Relaxed structures: R-3m NaScO2(10-14) on Fm-3m Cs2PbCl6(100)

5 cells of NaScO2(10-14) on 2 of Cs2PbCl6(100), with [3-2-1-1] along [011]; the film is strained by +4.0% and +1.4% in the plane and −1.2% along its normal. The learned potential PET-MAD placed the film on the substrate, for up to three pairs of terminations. DFT then relaxed up to 6 Å on each side of the interface, with the rest of the substrate held and the rest of the film rigid, and the same atoms of each slab alone.

The interface (48 Cl, 16 Cs, 40 Na, 80 O, 8 Pb and 40 Sc atoms), relaxed in r2SCAN+rVV10:
232
Lattice="7.3373 0 0 0 14.6746 0 0 0 53.76" pbc="T T F"
Cl 3.666 3.662 7.227
Cl 3.666 10.999 7.227
Cs 3.661 7.329 7.531
Cs 3.661 14.667 7.531
Cl 1.885 1.861 9.807
Cl 5.452 1.857 9.805
Pb 3.671 3.663 9.79
Cl 1.885 5.463 9.805
Cl 5.454 5.464 9.802
Cl 1.885 9.199 9.807
Cl 5.452 9.195 9.805
Pb 3.671 11 9.79
Cl 1.885 12.8 9.805
Cl 5.454 12.801 9.802
Cl 3.673 3.666 12.331
Cl 3.673 11.004 12.331
Cs 0.005 3.665 12.399
Cs 0.005 11.002 12.399
Cs 3.672 7.333 12.465
Cl 7.335 7.334 12.501
Cs 3.672 14.67 12.465
Cl 7.335 14.671 12.501
Pb 0 0 15.044
Cl 1.799 1.799 15.044
Cl 5.538 1.799 15.044
Cl 1.799 5.538 15.044
Cl 5.538 5.538 15.044
Pb 0 7.337 15.044
Cl 1.799 9.136 15.044
Cl 5.538 9.136 15.044
Cl 1.799 12.876 15.044
Cl 5.538 12.876 15.044
Cl 0 0 17.588
Cs 3.669 0 17.639
Cs 0 3.669 17.639
Cl 0 7.337 17.588
Cs 3.669 7.337 17.639
Cs 0 11.006 17.639
Cl 3.669 3.669 17.688
Cl 3.669 11.006 17.688
Cl 1.87 1.87 20.233
Cl 5.468 1.87 20.233
Pb 3.669 3.669 20.233
Cl 1.87 5.468 20.233
Cl 5.468 5.468 20.233
Cl 1.87 9.207 20.233
Cl 5.468 9.207 20.233
Pb 3.669 11.006 20.233
Cl 1.87 12.805 20.233
Cl 5.468 12.805 20.233
Cs 0.002 3.663 22.801
Cl 3.661 3.664 22.775
Cl 0.01 7.343 22.836
Cs 3.667 7.339 22.838
Cs 0 11.026 22.813
Cl 3.662 11.018 22.778
Cs 3.647 0.004 22.881
Cl 0.03 14.67 22.944
Cl 5.493 1.837 25.376
Cl 1.788 5.536 25.382
Cl 5.543 5.551 25.367
Pb 0.007 7.344 25.378
Cl 5.535 9.127 25.366
Cl 1.783 9.16 25.377
Cl 5.51 12.883 25.42
Pb 7.27 0.032 25.493
Cl 1.726 1.821 25.545
Cl 1.752 12.953 25.606
Cs 7.244 3.748 27.742
Cs 7.262 10.96 27.735
Cl 0.028 7.351 27.945
Cl 6.984 0.112 28.087
Na 4.381 1.307 30.683
Na 7.302 7.201 30.708
O 6.32 9.559 30.74
O 0.441 12.438 30.73
Na 2.905 13.086 30.727
O 1.931 0.715 30.813
O 3.399 3.664 30.777
O 4.849 6.586 30.812
Na 1.447 10.106 30.837
Na 5.789 4.294 30.874
Sc 0.051 14.504 30.881
O 6.813 1.993 30.967
Sc 1.54 2.741 31.006
O 0.916 4.865 30.962
Sc 2.975 5.707 30.955
O 2.404 7.834 30.997
Sc 4.447 8.623 30.96
O 3.851 10.763 30.992
Sc 5.884 11.584 31.007
O 5.312 13.676 30.995
O 7.192 14.596 32.927
Sc 6.632 2.021 33.042
O 1.337 2.852 32.987
Sc 0.757 4.975 33.048
O 2.788 5.784 32.96
O 4.273 8.725 32.965
O 5.733 11.657 32.988
Sc 5.167 13.795 33.047
Na 2.275 0.523 33.092
Na 3.747 3.473 33.097
Na 5.211 6.425 33.103
Sc 2.232 7.9 33.057
Na 6.678 9.343 33.086
Sc 3.688 10.843 33.063
Na 0.815 12.304 33.076
O 4.666 1.191 33.188
O 6.131 4.122 33.198
O 0.261 7.056 33.189
O 1.726 9.989 33.197
O 3.192 12.923 33.197
O 6.546 2.076 35.172
O 0.676 5.015 35.172
O 2.144 7.947 35.179
O 3.609 10.882 35.181
O 5.079 13.824 35.177
Sc 4.554 1.245 35.306
Na 1.608 2.71 35.3
Sc 6.024 4.175 35.304
Na 3.075 5.643 35.297
Sc 0.151 7.113 35.306
Na 4.544 8.586 35.3
Sc 1.615 10.05 35.308
Na 6.013 11.521 35.301
Sc 3.089 12.984 35.306
Na 0.141 14.451 35.29
O 2.555 0.397 35.412
O 4.022 3.332 35.412
O 5.49 6.267 35.412
O 6.957 9.202 35.412
O 1.087 12.137 35.412
O 4.429 1.322 37.412
O 5.896 4.257 37.412
O 0.026 7.192 37.412
O 1.494 10.127 37.412
O 2.961 13.062 37.412
Sc 2.429 0.474 37.528
Na 6.831 1.941 37.528
Sc 3.897 3.409 37.528
Na 0.962 4.876 37.528
Sc 5.364 6.344 37.528
Na 2.429 7.811 37.528
Sc 6.832 9.279 37.528
Na 3.896 10.746 37.528
Sc 0.962 12.214 37.528
Na 5.364 13.68 37.528
O 1.895 2.561 37.643
O 3.362 5.496 37.643
O 4.83 8.431 37.643
O 6.297 11.366 37.643
O 0.427 14.301 37.643
O 2.302 0.551 39.643
O 3.769 3.486 39.643
O 5.237 6.421 39.643
O 6.704 9.356 39.643
O 0.834 12.291 39.643
Na 4.704 1.17 39.758
Sc 1.77 2.638 39.759
Na 6.172 4.105 39.758
Sc 3.237 5.573 39.759
Na 0.302 7.04 39.758
Sc 4.705 8.508 39.759
Na 1.769 9.975 39.758
Sc 6.172 11.443 39.759
Na 3.237 12.91 39.758
Sc 0.302 14.378 39.759
O 7.105 1.791 39.874
O 1.235 4.726 39.874
O 2.703 7.661 39.874
O 4.17 10.595 39.874
O 5.638 13.53 39.874
O 1.642 2.716 41.874
O 3.11 5.65 41.874
O 4.577 8.585 41.874
O 6.045 11.52 41.874
O 0.175 14.455 41.874
Na 2.577 0.399 41.989
Sc 6.98 1.868 41.989
Na 4.045 3.334 41.989
Sc 1.11 4.802 41.989
Na 5.512 6.269 41.989
Sc 2.578 7.737 41.989
Na 6.979 9.204 41.989
Sc 4.045 10.672 41.989
Na 1.11 12.139 41.989
Sc 5.512 13.607 41.989
O 4.978 1.02 42.105
O 6.446 3.955 42.105
O 0.576 6.89 42.105
O 2.043 9.825 42.105
O 3.511 12.76 42.105
O 6.855 1.925 44.091
O 0.985 4.86 44.091
O 2.452 7.795 44.091
O 3.92 10.73 44.091
O 5.387 13.665 44.091
Sc 4.888 1.075 44.233
Na 1.901 2.571 44.193
Sc 6.356 4.01 44.233
Na 3.369 5.506 44.193
Sc 0.486 6.945 44.233
Na 4.836 8.441 44.193
Sc 1.954 9.88 44.233
Na 6.303 11.376 44.193
Sc 3.421 12.814 44.233
Na 0.434 14.311 44.193
O 2.851 0.258 44.312
O 4.318 3.193 44.312
O 5.786 6.128 44.312
O 7.253 9.062 44.312
O 1.383 11.997 44.312
Sc 2.658 0.359 46.313
O 4.713 1.158 46.295
Sc 4.125 3.294 46.313
O 6.181 4.093 46.295
Sc 5.593 6.229 46.313
O 0.311 7.028 46.295
Sc 7.06 9.164 46.313
O 1.778 9.963 46.295
Sc 1.191 12.099 46.313
O 3.246 12.898 46.295
Na 7.149 1.779 46.534
O 2.254 2.389 46.494
Na 1.279 4.714 46.534
O 3.722 5.324 46.494
Na 2.747 7.649 46.534
O 5.189 8.259 46.494
Na 4.214 10.584 46.534
O 6.657 11.194 46.494
Na 5.682 13.518 46.534
O 0.787 14.129 46.494

The strained slab of R-3m NaScO2(10-14) alone (40 Na, 80 O and 40 Sc atoms), relaxed in r2SCAN+rVV10:
160
Lattice="7.3373 0 0 0 14.6746 0 0 0 28.8" pbc="T T F"
O 1.915 0.726 6.543
Na 4.357 1.342 6.511
O 3.382 3.66 6.543
Na 5.829 4.279 6.512
O 4.851 6.595 6.543
Na 7.292 7.21 6.512
O 6.318 9.53 6.543
Na 1.422 10.144 6.511
O 0.449 12.465 6.543
Na 2.89 13.078 6.511
O 6.791 1.957 6.742
Sc 1.508 2.764 6.73
O 0.92 4.892 6.742
Sc 2.975 5.699 6.73
O 2.388 7.827 6.742
Sc 4.443 8.634 6.729
O 3.856 10.762 6.742
Sc 5.911 11.569 6.73
O 5.323 13.696 6.742
Sc 0.04 14.504 6.729
O 1.321 2.857 8.728
O 2.788 5.792 8.727
O 4.256 8.727 8.727
O 5.723 11.662 8.728
O 7.191 14.597 8.727
Sc 6.619 2.043 8.807
Sc 0.75 4.978 8.808
Sc 2.216 7.913 8.807
Sc 3.684 10.848 8.807
Sc 5.152 13.782 8.807
Na 2.269 0.547 8.852
O 4.653 1.191 8.95
Na 3.737 3.482 8.851
O 6.121 4.126 8.95
Na 5.205 6.418 8.851
O 0.251 7.061 8.95
Na 6.67 9.354 8.852
O 1.718 9.996 8.95
Na 0.804 12.29 8.851
O 3.186 12.931 8.95
O 6.532 2.086 10.934
O 0.662 5.021 10.934
O 2.129 7.956 10.934
O 3.597 10.891 10.934
O 5.064 13.825 10.934
Sc 4.541 1.25 11.062
Na 1.594 2.718 11.055
Sc 6.008 4.185 11.062
Na 3.062 5.653 11.054
Sc 0.139 7.12 11.062
Na 4.529 8.588 11.054
Sc 1.607 10.055 11.062
Na 5.997 11.522 11.054
Sc 3.074 12.989 11.062
Na 0.128 14.457 11.054
O 2.54 0.404 11.168
O 4.007 3.339 11.168
O 5.475 6.274 11.168
O 6.942 9.209 11.168
O 1.072 12.144 11.168
O 4.414 1.329 13.168
O 5.881 4.264 13.168
O 0.011 7.199 13.168
O 1.479 10.134 13.168
O 2.946 13.069 13.168
Sc 2.414 0.481 13.283
Na 6.816 1.948 13.283
Sc 3.882 3.416 13.283
Na 0.946 4.883 13.283
Sc 5.349 6.351 13.283
Na 2.414 7.817 13.283
Sc 6.817 9.286 13.283
Na 3.881 10.752 13.283
Sc 0.947 12.221 13.283
Na 5.349 13.687 13.283
O 1.88 2.568 13.399
O 3.348 5.503 13.399
O 4.815 8.438 13.399
O 6.282 11.373 13.399
O 0.412 14.308 13.399
O 2.287 0.558 15.398
O 3.754 3.493 15.398
O 5.222 6.428 15.398
O 6.689 9.363 15.398
O 0.819 12.298 15.398
Na 4.689 1.177 15.514
Sc 1.755 2.645 15.514
Na 6.157 4.112 15.514
Sc 3.222 5.58 15.514
Na 0.287 7.047 15.514
Sc 4.69 8.515 15.514
Na 1.754 9.982 15.514
Sc 6.157 11.45 15.514
Na 3.222 12.917 15.514
Sc 0.287 14.385 15.514
O 7.09 1.798 15.63
O 1.22 4.732 15.63
O 2.688 7.668 15.63
O 4.155 10.602 15.63
O 5.623 13.537 15.63
O 1.627 2.723 17.629
O 3.095 5.657 17.629
O 4.562 8.592 17.629
O 6.029 11.527 17.629
O 0.16 14.462 17.629
Na 2.562 0.406 17.745
Sc 6.965 1.875 17.745
Na 4.03 3.341 17.745
Sc 1.095 4.809 17.745
Na 5.497 6.276 17.745
Sc 2.562 7.744 17.745
Na 6.965 9.211 17.745
Sc 4.03 10.679 17.745
Na 1.095 12.146 17.745
Sc 5.497 13.614 17.745
O 4.963 1.027 17.861
O 6.431 3.962 17.861
O 0.561 6.897 17.861
O 2.028 9.832 17.861
O 3.496 12.766 17.861
O 6.84 1.932 19.847
O 0.97 4.867 19.847
O 2.437 7.801 19.847
O 3.905 10.736 19.847
O 5.372 13.671 19.847
Na 1.886 2.578 19.949
Na 3.354 5.513 19.949
Na 4.821 8.448 19.949
Na 6.288 11.383 19.949
Na 0.419 14.318 19.949
Sc 4.873 1.082 19.988
Sc 6.341 4.017 19.988
Sc 0.471 6.951 19.988
Sc 1.938 9.886 19.988
Sc 3.406 12.821 19.988
O 2.836 0.265 20.067
O 4.303 3.2 20.067
O 5.771 6.135 20.067
O 7.238 9.069 20.067
O 1.368 12.004 20.067
Sc 2.643 0.366 22.069
O 4.698 1.165 22.051
Sc 4.111 3.301 22.069
O 6.166 4.1 22.051
Sc 5.578 6.236 22.069
O 0.296 7.035 22.051
Sc 7.045 9.171 22.069
O 1.763 9.97 22.051
Sc 1.176 12.106 22.069
O 3.231 12.905 22.051
Na 7.134 1.786 22.289
O 2.239 2.396 22.25
Na 1.264 4.721 22.289
O 3.707 5.331 22.25
Na 2.732 7.655 22.289
O 5.174 8.266 22.25
Na 4.199 10.591 22.289
O 6.642 11.201 22.25
Na 5.667 13.525 22.289
O 0.772 14.136 22.25
